Relaxed structures: amorphous SiO2/HfO2 with an oxide layer of 75% B and 25% Mg

Each slab has the added oxide between SiO2 below and HfO2 above. Learned potentials melted, quenched and relaxed it. DFT then relaxed only its middle, for up to 12 steps.

A slab (B6Hf24Mg2O107Si24), relaxed in r2SCAN:
163
Lattice="10.5 0 0 0 10.5 0 0 0 29" pbc="T T F"
O 1.267 0.123 5.484
O 0.49 7.967 5.588
O 6.557 0.323 5.678
O 2.345 2.781 5.656
O 9.202 10.196 5.725
O 3.813 0.568 5.796
O 9.549 5.747 5.976
Si 2.338 1.19 6.113
O 1.743 5.409 6.141
O 5.148 8.707 6.085
Si 0.176 9.542 6.056
O 7.135 4.186 6.302
Si 5.132 10.328 6.341
O 4.388 4.452 6.369
Si 0.481 6.482 6.374
O 7.004 6.656 6.397
Si 2.765 4.144 6.511
Si 7.849 10.387 6.609
Si 8.097 5.47 6.677
Si 6.256 7.944 7.016
Si 5.749 4.013 7.192
O 7.51 8.94 7.28
O 1.971 1.234 7.697
O 5.652 2.505 7.746
O 0.181 9.492 7.67
O 7.8 0.941 7.871
O 0.517 6.892 7.948
O 5.297 0.058 7.967
O 2.685 3.723 8.081
O 8.501 5.274 8.253
O 5.387 7.601 8.347
Si 6.307 1.23 8.518
O 5.978 4.854 8.583
Si 0.326 8.301 8.738
Si 2.272 2.344 8.826
Si 7.3 5.146 9.411
O 1.845 8.593 9.364
O 3.405 1.744 9.827
O 1.002 2.754 9.781
O 9.696 8.289 9.846
Si 5.901 7.764 9.909
O 6.3 1.183 10.128
O 6.652 6.354 10.284
O 7.217 8.608 10.445
O 7.629 3.993 10.475
O 4.514 8.372 10.513
Si 2.88 8.616 10.617
Si 8.673 8.016 11.068
O 2.195 4.677 11.18
Si 3.081 1.162 11.305
Si 1.169 3.405 11.29
O 2.683 10.102 11.292
O 2.4 7.411 11.534
Si 6.111 1.176 11.726
O 9.029 6.569 11.702
O 1.977 2.117 12.03
O 10.339 3.91 12.05
Si 7.116 3.968 12.029
O 4.508 1.223 12.152
O 5.637 4.64 12.215
Si 2.175 5.969 12.191
O 8.925 9.104 12.275
O 6.892 2.398 12.389
O 6.636 10.405 12.567
Si 9.687 5.405 12.813
O 0.759 6.037 12.892
O 8.183 4.602 12.999
O 3.434 5.752 13.201
Si 7.844 9.66 13.31
Si 5.018 5.606 13.355
O 5.868 7.014 13.357
O 8.666 0.319 14.212
Mg 4.172 0.818 14.241
O 3.765 2.662 14.413
O 9.541 5.856 14.441
B 6.605 7.428 14.432
O 7.326 8.604 14.393
O 4.333 9.443 14.396
B 9.63 1.094 14.516
O 5.244 4.967 14.833
O 0.034 1.835 14.92
B 3.212 3.455 15.195
B 6.322 5.316 15.618
O 6.749 6.657 15.564
B 3.931 9.415 15.661
B 9.564 5.832 15.772
O 2.47 4.072 16.028
O 3.594 0.212 16.212
O 6.923 4.377 16.345
Mg 0.456 3.136 16.351
O 9.709 4.63 16.495
O 9.429 6.981 16.527
O 3.866 8.316 16.47
O 9.551 2.272 17.735
O 1.646 2.431 17.842
O 7.04 2.224 17.947
O 4.212 2.533 17.893
Hf 8.169 4.009 17.86
O 4.386 5.827 17.878
O 1.785 5.919 17.943
O 7.085 9.484 17.869
O 9.649 9.589 17.874
Hf 3.005 0.821 18.046
Hf 8.408 7.815 17.961
Hf 3.086 7.541 18.079
O 2.043 9.422 18.07
Hf 3.158 4.237 18.247
O 7.482 5.99 18.228
Hf 8.394 0.654 18.352
O 4.581 0.46 19.258
O 9.823 4.292 19.308
Hf 0.374 2.446 19.446
Hf 5.661 2.417 19.394
Hf 5.827 5.912 19.391
O 9.851 7.557 19.364
O 4.611 7.82 19.367
Hf 0.537 9.427 19.401
Hf 0.512 5.914 19.489
Hf 5.866 9.387 19.486
O 4.586 4.193 19.729
O 9.792 0.714 19.799
O 7.065 4.065 19.786
O 1.817 0.754 19.852
O 1.851 4.136 19.888
O 1.842 7.654 19.913
O 7.124 7.756 19.916
O 7.081 0.647 19.95
O 0.697 2.424 21.549
O 5.941 5.923 21.54
O 5.943 9.419 21.548
O 5.943 2.429 21.555
O 0.689 5.927 21.553
O 0.69 9.418 21.555
O 3.221 2.422 21.748
O 8.47 2.426 21.743
O 3.215 5.923 21.741
O 3.218 9.421 21.743
O 8.468 5.926 21.752
O 8.469 9.427 21.756
Hf 2.106 0.672 22.034
Hf 7.357 0.676 22.038
Hf 2.105 4.172 22.032
Hf 7.354 4.176 22.033
Hf 2.1 7.673 22.037
Hf 7.356 7.675 22.033
Hf 4.689 2.423 23.137
Hf 9.941 2.425 23.132
Hf 4.691 5.922 23.125
Hf 9.939 5.924 23.14
Hf 4.689 9.42 23.13
Hf 9.941 9.424 23.142
O 0.734 0.674 23.505
O 5.983 0.672 23.506
O 0.734 4.176 23.505
O 5.983 4.179 23.505
O 0.733 7.675 23.515
O 5.982 7.669 23.501
O 3.543 0.671 23.561
O 8.794 0.681 23.567
O 3.543 4.174 23.558
O 8.792 4.173 23.562
O 3.542 7.672 23.557
O 8.791 7.676 23.567

A slab (B6Hf24Mg2O107Si24), relaxed in r2SCAN:
163
Lattice="10.5 0 0 0 10.5 0 0 0 29" pbc="T T F"
O 7.506 3.908 5.477
O 5.923 6.235 5.667
O 10.264 2.8 5.755
Si 6.281 4.722 6.238
Si 8.931 3.667 6.263
O 4.933 3.802 6.31
O 3.517 6.931 6.296
O 5.306 8.948 6.309
O 1.143 0.468 6.385
O 2.437 2.69 6.391
Si 5.055 7.336 6.532
O 4.754 1.205 6.602
O 9.44 5.187 6.573
Si 0.943 2.064 6.67
O 1.452 8.335 6.791
Si 3.985 2.627 6.939
O 1.377 5.684 7.116
Si 2.263 7.018 7.299
Si 4.836 10.209 7.267
Si 1.723 9.815 7.37
O 8.547 2.899 7.646
O 6.855 5.044 7.728
O 3.308 9.922 7.695
Si 10.419 5.594 7.794
O 5.298 7.05 8.12
O 0.447 2.175 8.24
O 3.798 2.827 8.544
O 10.167 6.987 8.571
O 5.816 10.239 8.573
Si 6.586 6.3 8.712
Si 9.658 3 8.825
O 7.691 7.498 8.777
O 1.031 9.946 8.791
O 2.628 7.058 8.879
O 10.247 4.505 8.977
Si 9.068 7.493 9.658
O 9.059 2.325 10.128
Si 3.606 2.518 10.12
Si 5.191 10.24 10.098
O 6.464 5.662 10.194
Si 3.159 7.725 10.245
O 9.643 8.898 10.174
O 4.324 8.861 10.261
Si 0.639 9.525 10.3
O 4.311 1.077 10.388
O 2.067 2.42 10.644
O 4.209 3.808 10.947
O 8.794 6.513 10.929
O 1.826 8.446 10.859
O 6.424 10.298 11.129
O 3.573 6.468 11.15
Si 7.554 5.588 11.411
O 0.768 0.025 11.539
Si 8.895 2.723 11.692
O 8.056 4.097 11.731
Si 3.494 5.001 11.817
Si 1.49 2.96 12.079
O 1.979 4.526 12.136
O 10.394 2.917 12.248
Si 7.315 0.099 12.43
O 8.047 1.527 12.375
O 6.759 6.095 12.735
O 8.272 9.303 12.783
O 0.146 8.073 12.936
Hf 1.596 9.382 13.043
O 4.245 5.215 13.234
O 2.204 2.149 13.284
O 3.574 9.482 13.548
Si 5.728 5.449 13.799
B 0.617 7.204 13.864
B 7.487 9.167 13.923
O 6.572 10.244 13.893
O 6.293 4.018 14.29
O 10.329 6.19 14.268
O 1.871 7.523 14.368
O 1.173 0.063 14.599
Si 2.139 1.371 14.713
O 9.022 3.393 14.758
O 7.611 8.202 14.849
B 3.837 9.961 14.791
O 5.511 6.553 15.03
O 3.636 0.817 15.082
B 6.035 3.478 15.512
Mg 3.401 7.214 15.551
Hf 9.869 5.026 15.684
Si 6.907 7.109 15.824
O 1.508 2.298 15.852
B 8.469 2.974 15.896
O 7.827 5.771 15.938
O 4.069 9.118 15.884
O 1.262 4.62 16.03
O 7.097 2.873 16.214
O 4.875 3.634 16.154
B 1.738 3.472 16.511
O 9.231 3.197 17.045
O 6.597 7.861 17.211
O 3.268 6.219 17.306
O 9.49 0.551 17.628
O 2.551 0.634 17.722
O 2.487 3.441 17.666
O 9.544 5.654 17.705
O 5.995 0.142 17.812
Hf 4.24 4.515 17.839
O 6.068 5.393 17.884
Hf 4.131 9.788 17.895
Hf 0.726 10.015 17.857
Hf 7.851 4.547 17.968
O 9.968 8.489 18.011
O 2.241 8.639 18.1
Mg 7.909 9.628 18.139
O 4.492 2.899 19.097
O 7.636 2.903 19.111
Hf 2.711 6.993 19.126
O 4.532 8.233 19.128
Hf 9.465 1.816 19.178
Hf 2.526 1.973 19.22
Hf 9.546 6.983 19.205
Hf 6.169 7.055 19.181
Hf 6.059 1.521 19.265
O 0.679 2.763 19.33
O 7.785 8.146 19.467
O 0.908 6.222 19.632
O 0.743 0.249 19.669
O 4.233 0.443 19.707
O 7.83 0.45 19.741
O 7.881 5.628 19.682
O 4.241 5.655 19.677
O 2.566 1.611 21.346
O 6.066 1.615 21.346
O 9.567 1.61 21.348
O 2.564 6.859 21.33
O 6.062 6.862 21.33
O 9.568 6.859 21.334
O 2.565 4.329 21.531
O 6.067 4.334 21.533
O 9.569 4.329 21.529
O 2.565 9.584 21.538
O 6.067 9.587 21.541
O 9.565 9.583 21.537
Hf 0.816 0.198 21.829
Hf 4.316 0.198 21.828
Hf 7.817 0.199 21.831
Hf 0.818 5.446 21.812
Hf 4.316 5.445 21.812
Hf 7.819 5.445 21.81
Hf 2.566 2.861 22.929
Hf 6.067 2.863 22.928
Hf 9.568 2.863 22.928
Hf 2.565 8.104 22.919
Hf 6.065 8.105 22.919
Hf 9.565 8.107 22.921
O 0.819 1.564 23.305
O 4.317 1.563 23.304
O 7.817 1.566 23.305
O 0.816 4.008 23.347
O 4.315 4.006 23.345
O 7.819 4.008 23.343
O 0.819 6.809 23.289
O 4.314 6.808 23.288
O 7.814 6.811 23.283
O 4.314 9.249 23.349
O 0.814 9.251 23.351
O 7.816 9.251 23.352

A slab (B6Hf24Mg2O107Si24), relaxed in r2SCAN:
163
Lattice="10.5 0 0 0 10.5 0 0 0 29" pbc="T T F"
O 0.204 5.249 5.481
O 2.096 7.242 5.614
O 9.776 2.42 5.736
O 10 7.893 5.836
O 7.37 8.236 5.819
O 7.091 1.838 5.881
O 4.869 7.239 5.95
O 8.949 10.359 5.945
Si 0.604 6.722 6.101
Si 10.411 3.842 6.318
Si 8.625 1.405 6.367
Si 8.78 8.806 6.418
O 4.255 3.054 6.486
Si 3.409 7.758 6.459
O 3.461 9.398 6.483
Si 6.324 7.329 6.672
Si 5.748 2.313 6.769
O 1.421 3.504 6.901
O 7.015 5.874 6.861
O 9.135 4.276 7.23
O 5.224 0.851 7.29
Si 2.862 2.906 7.407
Si 3.783 0.12 7.514
O 2.651 1.291 7.477
O 6.499 3.457 7.641
Si 7.624 4.631 7.685
O 0.657 6.54 7.719
O 3.221 7.095 7.937
O 8.755 1.414 8.011
O 6.136 8.044 8.135
O 8.639 8.682 8.066
Si 1.826 6.92 8.76
O 3.176 3.6 8.866
Si 7.291 8.768 9.025
O 3.758 9.966 8.975
O 7.843 4.937 9.248
O 7.026 10.352 9.273
Si 8.182 1.013 9.442
O 1.84 8.307 9.609
O 2.296 5.867 9.852
O 7.699 2.384 10.11
Si 2.338 4.294 10.105
Si 3.314 8.884 10.094
O 9.445 0.453 10.249
O 7.197 7.944 10.406
O 0.743 4.131 10.454
O 4.527 7.83 10.456
Si 7.767 3.926 10.582
O 10.194 6.714 11.306
Si 5.859 7.626 11.341
O 3.143 4.006 11.443
O 8.997 4.371 11.524
Si 10.429 5.079 11.535
O 3.09 9.554 11.518
O 1.127 1.215 11.592
Si 10.196 0.488 11.665
O 6.589 3.866 11.695
O 5.991 6.182 11.989
O 10.47 9.41 11.996
O 4.207 1.749 12.258
Si 9.956 7.938 12.395
O 7.745 10.33 12.407
Hf 2.653 0.549 12.583
O 6.106 8.706 12.552
B 7.44 9.038 12.601
Si 3.723 3.215 12.7
O 9.385 1.364 12.81
O 8.384 8.069 12.838
Si 6.128 4.851 12.897
O 0.654 5.016 12.996
B 8.129 0.938 13.133
O 4.737 4.211 13.433
O 0.282 7.522 13.713
O 2.569 2.793 13.839
O 7.288 1.461 14.047
Si 0.957 6.128 14.136
O 4.804 7.074 14.115
O 7.003 4.904 14.271
O 2.538 6.337 14.326
O 2.2 10.254 14.32
B 3.744 6.68 14.833
Si 2.986 2.748 15.441
O 4.814 9.742 15.362
O 4.327 1.769 15.459
O 0.265 5.683 15.546
Hf 6.232 0.877 15.598
B 6.984 5.12 15.65
Hf 5.886 7.992 15.573
O 7.263 9.543 15.8
Hf 3.045 0.013 15.975
O 3.192 4.21 15.97
O 7.224 6.438 16.064
O 4.031 6.79 16.22
O 2.001 1.786 16.325
O 6.742 4.209 16.643
B 0.826 5.931 16.751
O 7.884 1.284 16.922
O 1.423 7.089 17.143
O 1.816 9.807 17.383
O 10.101 2.173 17.51
Hf 3.201 5.413 17.529
O 5.6 0.52 17.575
O 1.091 4.839 17.596
O 6.035 8.18 17.607
B 9.042 1.367 17.654
Hf 7.421 9.832 17.875
Mg 7.838 6.685 18.014
O 4.58 4.441 18.387
Hf 1.16 1.209 18.47
O 8.623 8.332 18.459
O 9.133 0.356 18.641
O 3.078 1.569 18.749
Hf 6.474 4.253 18.714
O 8.595 4.934 18.699
Hf 1.985 8.312 18.774
O 3.485 6.92 18.937
O 3.72 9.436 19.25
Hf 4.777 0.881 19.329
Hf 10.453 4.611 19.31
Hf 5.13 7.945 19.366
O 6.375 6.234 19.579
O 6.198 2.536 19.666
O 0.884 2.83 19.735
O 0.942 9.796 19.746
O 0.873 6.355 19.779
O 6.331 9.747 19.753
Mg 9.553 9.229 19.853
O 4.982 1.013 21.43
O 10.233 1.014 21.429
O 4.982 4.514 21.431
O 10.232 4.513 21.426
O 4.982 8.012 21.428
O 10.231 8.019 21.428
O 2.261 1.018 21.623
O 7.511 1.011 21.628
O 2.26 4.517 21.625
O 7.509 4.51 21.625
O 2.26 8.019 21.62
O 7.51 8.015 21.626
Hf 1.146 2.767 21.911
Hf 6.395 2.76 21.915
Hf 1.146 6.268 21.908
Hf 6.396 6.262 21.913
Hf 1.143 9.768 21.909
Hf 6.395 9.763 21.914
Hf 3.729 1.014 23.015
Hf 8.983 1.012 23.017
Hf 3.732 4.515 23.016
Hf 8.983 4.512 23.012
Hf 3.73 8.016 23.012
Hf 8.982 8.015 23.014
O 2.584 2.767 23.44
O 5.026 2.763 23.388
O 7.836 2.764 23.442
O 10.277 2.766 23.384
O 2.586 6.268 23.435
O 5.028 6.267 23.388
O 7.838 6.262 23.437
O 10.278 6.267 23.382
O 2.579 9.767 23.439
O 5.021 9.763 23.382
O 7.831 9.764 23.447
O 10.274 9.768 23.384

A slab (B6Hf24Mg2O107Si24), relaxed in r2SCAN:
163
Lattice="10.5 0 0 0 10.5 0 0 0 29" pbc="T T F"
O 5.003 0.852 5.442
O 7.592 0.254 5.452
O 8.409 8.034 5.457
O 2.281 0.068 5.728
O 10.147 10.115 5.678
O 7.334 5.437 5.829
O 4.732 4.597 5.892
O 6.743 2.852 5.997
Si 8.635 9.6 5.979
Si 6.46 1.243 6.112
Si 3.574 0.929 6.24
O 3.147 2.494 6.195
O 2.041 4.934 6.165
O 9.927 5.965 6.262
Si 8.407 6.592 6.288
Si 6.264 4.363 6.447
Si 3.355 4.049 6.58
Si 0.918 10.482 6.626
Si 0.693 5.272 7.033
O 0.814 1.424 7.349
O 8.428 9.501 7.589
O 3.861 0.274 7.716
O 6.341 0.931 7.705
O 0.218 3.897 7.698
O 7.872 6.981 7.78
O 0.94 9.397 7.83
O 5.873 8.886 7.896
O 6.105 4.55 8.079
O 3.555 4.084 8.206
O 1.153 6.205 8.261
Si 7.405 8.448 8.284
Si 0.314 2.493 8.439
Si 5.293 10.36 8.357
O 9.287 2.164 8.832
Si 4.897 4.13 9.12
Si 0.529 9.489 9.405
Si 1.275 6.752 9.727
O 1.259 2.444 9.767
O 0.093 7.934 9.806
O 5.256 2.755 9.884
O 2.797 7.232 9.939
O 9.733 10.347 9.865
O 7.356 8.533 9.974
O 5.22 10.172 9.957
O 4.762 5.374 10.125
Si 9.064 1.32 10.192
O 1.818 9.836 10.291
O 7.49 1.274 10.449
O 0.804 5.735 10.861
Si 3.971 6.561 10.872
Si 5.951 9.058 10.905
Si 6.448 2.441 10.975
O 7.298 3.816 11.063
Mg 8.964 7.595 11.055
O 5.083 7.712 11.146
O 9.882 1.983 11.435
Si 0.992 2.313 11.402
O 8.032 6.051 11.647
Si 1.766 9.984 11.934
B 7.455 4.833 11.979
O 1.749 1.087 12.128
O 1.492 3.643 12.136
O 3.156 5.822 12.065
Si 1.64 5.243 12.201
O 5.808 1.831 12.296
O 0.385 9.2 12.321
O 6.34 9.727 12.296
O 3.005 9.225 12.613
O 8.863 8.209 12.923
B 9.793 9.185 13.191
Si 6.248 0.599 13.292
O 7.07 4.751 13.27
O 0.903 5.915 13.419
O 7.749 0.876 13.793
Hf 7.768 6.544 13.83
B 3.25 8.904 13.969
O 9.734 10.13 14.142
O 3.955 7.798 14.227
B 9.024 0.84 14.334
O 5.13 0.481 14.406
O 2.738 2.72 14.886
O 9.261 6.064 14.924
Si 0.367 6.229 14.922
O 6.271 7.015 14.929
O 2.719 9.724 14.917
O 9.635 1.816 14.984
O 4.123 5.37 15.211
Si 4.701 6.869 15.37
O 0.789 7.696 15.363
Hf 3.613 1.093 15.669
O 1 5.063 15.864
Hf 3.033 4.077 16.239
O 1.678 0.85 16.424
Hf 1.213 9.383 16.426
Hf 10.473 1.896 16.875
O 4.363 2.726 16.871
O 4.474 7.291 16.898
O 9.931 10.196 16.941
O 8.354 1.325 17.348
B 8.621 10.459 17.32
O 4.197 0.303 17.483
O 9.58 3.645 17.523
O 7.727 9.528 17.635
O 1.64 3.168 17.787
Hf 0.547 4.99 17.832
O 2.576 5.57 17.919
O 2.209 9.012 17.976
O 9.679 6.319 18.244
Hf 4.654 1.879 18.737
O 6.24 5.507 18.713
Hf 4.204 6.478 18.709
O 6.44 3.067 18.796
O 10.371 1.627 18.948
B 5.758 4.231 19
Hf 8.523 2.387 19.138
O 5.425 8.321 19.063
Hf 3.746 9.536 19.163
O 4.435 4.175 19.364
Hf 8.124 6.06 19.378
Hf 7.029 9.492 19.513
O 5.538 0.374 19.595
Mg 1.512 2.101 19.674
O 3.097 0.987 19.83
O 3.243 7.658 19.945
O 8.2 0.651 20.006
O 8.688 4.266 20.002
O 8.239 7.879 20.016
O 1.865 2.509 21.609
O 7.114 2.513 21.62
O 1.862 6.013 21.613
O 7.11 6.015 21.626
O 1.861 9.504 21.609
O 7.108 9.508 21.622
O 4.394 2.509 21.81
O 9.641 2.511 21.814
O 4.393 6.009 21.807
O 9.639 6.01 21.814
O 4.39 9.506 21.815
O 9.637 9.506 21.818
Hf 3.28 0.757 22.092
Hf 8.529 0.758 22.104
Hf 3.279 4.258 22.092
Hf 8.526 4.259 22.107
Hf 3.275 7.757 22.095
Hf 8.523 7.758 22.108
Hf 0.619 2.507 23.197
Hf 5.864 2.507 23.204
Hf 0.613 6.007 23.2
Hf 5.858 6.008 23.207
Hf 0.617 9.504 23.199
Hf 5.862 9.506 23.207
O 1.912 0.755 23.563
O 4.717 0.759 23.626
O 7.159 0.76 23.575
O 9.972 0.758 23.626
O 1.912 4.254 23.566
O 4.715 4.261 23.623
O 7.158 4.255 23.581
O 9.971 4.261 23.628
O 1.912 7.76 23.573
O 4.715 7.754 23.626
O 7.158 7.762 23.586
O 9.97 7.755 23.63

A slab (B6Hf24Mg2O107Si24), relaxed in r2SCAN:
163
Lattice="10.5 0 0 0 10.5 0 0 0 29" pbc="T T F"
O 1.678 7.81 5.468
O 2.26 10.498 5.7
O 1.025 2.388 5.91
O 9.948 6.637 5.933
O 1.518 5.007 5.965
O 4.038 8.484 6.12
O 7.526 5.428 6.239
Si 1.042 6.544 6.249
Si 2.509 8.99 6.226
Si 2.102 1.363 6.576
O 3.497 2.172 6.566
O 5.747 3.474 6.64
O 5.216 6.1 6.6
O 5.687 0.768 6.726
Si 0.705 3.779 6.685
O 9.637 4.157 6.659
Si 9.001 5.64 6.787
Si 6.244 4.941 7.086
Si 4.938 7.596 7.128
Si 4.978 2.168 7.18
O 6.199 8.6 7.4
O 1.365 6.654 7.848
O 2.074 9.091 7.778
Si 6.011 10.142 7.867
O 1.629 1.094 8.124
O 0.963 3.523 8.287
O 8.922 6.267 8.279
O 7.383 0.137 8.535
O 4.189 7.248 8.496
O 9.574 1.588 8.584
O 6.573 4.87 8.693
O 4.911 2.234 8.823
Si 1.471 7.997 8.774
Si 0.591 2.062 8.927
O 4.709 10.22 8.893
O 10.448 8.305 9.201
Si 8.236 1.189 9.403
Si 9.511 7.005 9.554
O 7.384 2.527 9.653
Si 4.513 1.017 9.851
Si 6.974 4.033 10.092
Si 3.88 7.335 10.084
O 2.362 7.905 10.114
O 10.411 5.957 10.423
O 8.221 7.417 10.446
O 3.07 0.864 10.544
O 0.791 2.147 10.485
O 3.87 5.825 10.599
O 8.748 0.498 10.793
O 8.331 4.485 10.914
O 4.858 8.225 11.041
O 5.543 1.103 11.083
O 5.686 4.089 11.128
Si 1.708 1.128 11.323
O 0.797 10.27 11.473
Si 9.697 5.099 11.618
Si 4.262 4.708 11.683
O 2.987 3.738 11.913
Si 9.718 10.305 11.872
Si 8.266 7.476 12.074
O 0.298 4.174 12.35
O 9.027 8.904 12.306
Si 5.455 8.347 12.557
Si 5.748 0.909 12.663
O 1.748 1.867 12.748
O 9.132 6.239 12.664
O 6.769 7.391 12.662
O 6.231 9.805 12.844
Si 1.675 3.56 13.07
O 4.453 5.482 13.137
O 9.683 0.545 13.344
O 7.009 1.563 13.339
O 4.342 1.091 13.449
O 4.32 8.342 13.65
O 2.36 4.729 14.075
B 3.45 5.58 14.057
Hf 7.951 10.411 14.224
Mg 0.863 0.916 14.3
O 2.512 10.367 14.394
B 3.769 0.396 14.484
O 0.905 2.944 14.582
O 8.643 8.663 14.917
O 3.372 6.441 15.113
Hf 3.102 8.482 15.289
O 1.135 8.303 15.372
O 4.42 0.06 15.649
O 7.806 0.667 15.939
B 1.032 2.697 15.936
O 0.039 5.802 16.017
Mg 1.97 5.35 16.139
Hf 9.914 7.866 16.143
O 0.579 1.406 16.247
B 9.422 5.344 16.632
O 8.385 6.286 16.657
O 1.607 3.528 16.827
O 3.458 8.5 17.23
O 9.162 4.206 17.338
O 9.339 9.43 17.521
O 5.92 3.694 17.58
Hf 4.247 0.081 17.722
O 5.983 9.329 17.692
Hf 7.559 0.218 17.835
O 2.911 5.48 17.858
B 5.259 2.598 17.953
Hf 7.103 5.269 18.028
O 2.22 10.406 17.984
Hf 0.347 0.587 18.128
O 5.927 1.379 18.132
O 3.886 2.324 18.072
O 5.343 6.222 18.208
O 0.47 7.567 18.282
O 8.969 1.524 18.526
B 3.97 5.863 18.764
Hf 2.386 3.714 18.885
Hf 2.252 8.492 18.995
O 0.891 2.184 19.08
O 7.598 7.115 19.075
Hf 9.582 3.36 19.203
Hf 5.666 8.043 19.22
Hf 9.278 8.258 19.287
O 3.735 7.131 19.486
O 7.857 4.435 19.623
O 0.633 4.614 19.601
O 4.174 9.655 19.572
O 7.773 9.677 19.634
O 4.033 4.7 19.661
O 0.497 9.677 19.673
O 2.391 3.294 21.288
O 5.893 3.294 21.29
O 9.393 3.295 21.292
O 2.393 8.544 21.277
O 5.89 8.546 21.278
O 9.393 8.549 21.276
O 2.392 0.57 21.472
O 5.892 0.57 21.476
O 9.392 0.575 21.473
O 2.393 5.818 21.483
O 5.893 5.818 21.481
O 9.393 5.821 21.472
Hf 0.642 4.703 21.772
Hf 4.143 4.704 21.773
Hf 7.643 4.703 21.774
Hf 0.641 9.955 21.759
Hf 4.141 9.954 21.758
Hf 7.642 9.957 21.758
Hf 2.392 2.036 22.868
Hf 5.892 2.036 22.87
Hf 9.393 2.037 22.872
Hf 2.393 7.292 22.864
Hf 5.894 7.293 22.864
Hf 9.393 7.291 22.859
O 0.643 3.329 23.244
O 4.141 3.329 23.243
O 7.641 3.329 23.246
O 0.641 8.582 23.23
O 4.14 8.583 23.231
O 7.639 8.582 23.227
O 0.642 0.887 23.29
O 4.141 0.887 23.288
O 7.642 0.887 23.292
O 0.638 6.142 23.294
O 4.143 6.142 23.297
O 7.646 6.143 23.294

A slab (B6Hf24Mg2O107Si24), relaxed in r2SCAN:
163
Lattice="10.5 0 0 0 10.5 0 0 0 29" pbc="T T F"
O 0.426 2.668 5.397
O 3.056 2.138 5.519
O 5.72 2.302 5.462
O 8.345 2.953 5.55
O 6.562 4.777 6.028
Si 6.883 3.196 6.157
Si 4.426 1.811 6.31
Si 9.728 3.36 6.258
Si 1.737 2.535 6.353
O 10.031 4.957 6.383
O 4.343 6.039 6.352
O 3.531 8.483 6.43
O 1.696 6.511 6.531
O 4.562 0.267 6.687
Si 3.181 6.99 6.932
O 1.871 3.975 7.121
Si 5.746 5.693 7.077
Si 0.891 5.282 7.223
O 1.403 1.349 7.429
O 6.633 6.939 7.565
Si 4.098 9.515 7.553
O 4.299 2.592 7.733
O 6.863 2.815 7.752
O 9.836 2.84 7.812
O 9.449 0.381 8.287
Si 0.095 1.511 8.385
O 5.412 4.876 8.438
O 5.341 8.984 8.442
Si 5.512 3.273 8.552
O 3.284 7.019 8.567
O 7.892 8.933 8.614
O 2.936 9.624 8.705
O 0.522 5.616 8.761
Si 6.588 8.017 8.769
Si 8.727 10.043 9.459
Si 2.804 8.245 9.585
O 0.68 1.453 9.906
O 5.733 2.604 9.953
Si 0.703 5.031 10.274
O 6.336 7.469 10.284
O 1.391 8.047 10.322
O 9.821 9.43 10.427
O 7.859 0.49 10.492
O 10.356 3.68 10.557
O 2.287 4.708 10.646
O 3.843 8.305 10.791
Si 0.373 2.309 11.245
O 6.805 4.648 11.236
Si 5.955 3.237 11.395
O 0.065 5.958 11.405
Si 5.264 7.992 11.398
Si 0.508 8.951 11.403
O 4.381 3.212 11.842
Si 2.901 3.882 11.921
Si 8.088 1.142 11.97
O 9.631 1.68 12.111
O 1.758 2.674 12.134
O 5.79 9.361 12.053
O 1.411 10.035 12.126
O 6.966 2.291 12.202
B 7.107 5.256 12.434
O 10.111 8.111 12.524
O 5.003 6.942 12.582
O 8.178 6.091 12.654
Si 9.784 6.529 12.682
O 3.283 4.965 13.097
O 7.649 0.154 13.228
O 6.167 4.925 13.415
Si 6.117 10.092 13.438
Mg 2.595 0.183 13.47
Si 4.71 5.666 13.522
O 4.875 0.66 13.684
O 10.371 6.09 14.121
O 3.488 9.054 14.56
O 6.219 9.002 14.658
B 4.521 1.244 14.941
O 3.138 1.642 14.926
O 0.884 2.866 15.073
O 4.573 6.081 15.066
O 1.427 9.95 15.092
B 2.289 8.868 15.165
O 9.004 3.534 15.307
B 10.359 3.651 15.549
O 9.947 8.834 15.6
O 2.078 7.715 15.836
Hf 7.882 8.469 15.783
B 0.193 9.988 15.772
Si 2.339 2.775 15.889
O 5.308 1.303 15.955
O 3.335 4.021 16.007
O 6.665 4.136 15.988
Hf 0.287 6.721 15.976
Hf 4.673 7.906 15.966
B 7.997 4.015 16.175
O 0.338 4.636 16.421
O 10.349 0.562 16.501
O 6.555 7.202 16.524
O 8.9 6.853 16.584
Hf 4.971 4.77 16.929
O 7.501 9.757 17.135
O 8.454 4.39 17.434
O 4.494 9.293 17.41
O 1.922 2.441 17.48
Mg 5.817 0.601 17.621
O 4.355 6.622 17.646
O 0.734 6.446 17.999
O 4.679 3.129 18.146
O 1.091 9.467 18.101
Hf 0.547 0.875 18.374
Hf 7.867 6.386 18.371
O 7.196 1.701 18.493
Hf 0.478 4.465 18.513
O 9.993 2.683 18.819
Hf 7.955 3.285 19.093
O 6.522 4.936 19.067
O 6.507 7.707 19.142
O 9.094 7.903 19.071
Hf 4.528 8.255 19.089
Hf 7.784 9.508 19.098
Hf 0.788 8.021 19.267
Hf 3.305 2.765 19.363
O 2.307 4.489 19.39
O 9.487 0.063 19.535
O 2.365 0.962 19.529
O 9.361 5.229 19.547
O 5.847 10.181 19.53
O 2.671 7.698 19.638
O 0.7 9.128 21.15
O 0.701 3.877 21.16
O 4.203 3.877 21.157
O 7.711 3.875 21.161
O 4.202 9.129 21.151
O 7.706 9.124 21.152
O 0.7 1.155 21.344
O 4.205 1.155 21.346
O 7.704 1.152 21.342
O 0.699 6.402 21.352
O 4.2 6.401 21.354
O 7.703 6.401 21.353
Hf 2.45 0.041 21.63
Hf 5.953 0.038 21.634
Hf 9.452 0.035 21.63
Hf 2.448 5.288 21.643
Hf 5.951 5.289 21.644
Hf 9.451 5.284 21.647
Hf 0.701 2.62 22.74
Hf 4.204 2.624 22.739
Hf 7.704 2.617 22.739
Hf 0.7 7.876 22.736
Hf 4.199 7.877 22.737
Hf 7.702 7.874 22.739
O 2.453 3.915 23.114
O 5.951 3.915 23.114
O 9.452 3.912 23.122
O 2.448 9.168 23.103
O 5.947 9.169 23.109
O 9.451 9.167 23.108
O 2.451 1.474 23.159
O 5.956 1.473 23.162
O 9.45 1.468 23.16
O 2.448 6.727 23.167
O 5.951 6.729 23.166
O 9.449 6.725 23.17
